Relaxed crystal structures

CrS (P63/mmc), relaxed in r2SCAN:
{"group": "P6_3/mmc", "cell": {"a": 3.523, "c": 5.941}, "sites": [["Cr", "2a", 0, 0, 0], ["S", "2c", "1/3", "2/3", 0.25]]}

Cs2Cr3S4 (Cm), relaxed in r2SCAN:
{"group": "Cm", "cell": {"a": 6.242, "b": 15.358, "c": 5.977, "beta": 120.62}, "sites": [["Cs", "4b", 0, 0.1753, 0], ["Cr", "2a", 0.0037, 0, 0.5239], ["Cr", "2a", 0.4847, 0, 0.9944], ["Cr", "2a", 0.5148, 0, 0.5082], ["S", "4b", 0.1739, 0.3952, 0.3346], ["S", "4b", 0.3301, 0.105, 0.6554]]}

CsCr3S3 (P63/m), relaxed in r2SCAN:
{"group": "P6_3/m", "cell": {"a": 9.327, "c": 4.392}, "sites": [["Cs", "2c", "1/3", "2/3", 0.25], ["Cr", "6h", 0.169, 0.1976, 0.25], ["S", "6h", 0.3164, 0.0473, 0.25]]}

KCrS (P4/nmm), relaxed in r2SCAN:
{"group": "P4/nmm", "origin": 2, "cell": {"a": 4.174, "c": 7.598}, "sites": [["Cr", "2a", 0.75, 0.25, 0], ["S", "2c", 0.25, 0.25, 0.1889], ["K", "2c", 0.25, 0.25, 0.6501]]}

KCr3S3 (P63/m), relaxed in r2SCAN:
{"group": "P6_3/m", "cell": {"a": 8.765, "c": 4.371}, "sites": [["K", "2c", "1/3", "2/3", 0.25], ["Cr", "6h", 0.1765, 0.2106, 0.25], ["S", "6h", 0.3393, 0.0563, 0.25]]}

BaCr3S3 (P63/m), relaxed in r2SCAN:
{"group": "P6_3/m", "cell": {"a": 8.586, "c": 4.495}, "sites": [["Ba", "2c", "1/3", "2/3", 0.25], ["Cr", "6h", 0.1704, 0.2033, 0.25], ["S", "6h", 0.3555, 0.0631, 0.25]]}

LiCrS2 (P-3m1), relaxed in r2SCAN:
{"group": "P-3m1", "cell": {"a": 3.469, "c": 6.028}, "sites": [["Cr", "1a", 0, 0, 0], ["Li", "1b", 0, 0, 0.5], ["S", "2d", "1/3", "2/3", 0.2246]]}
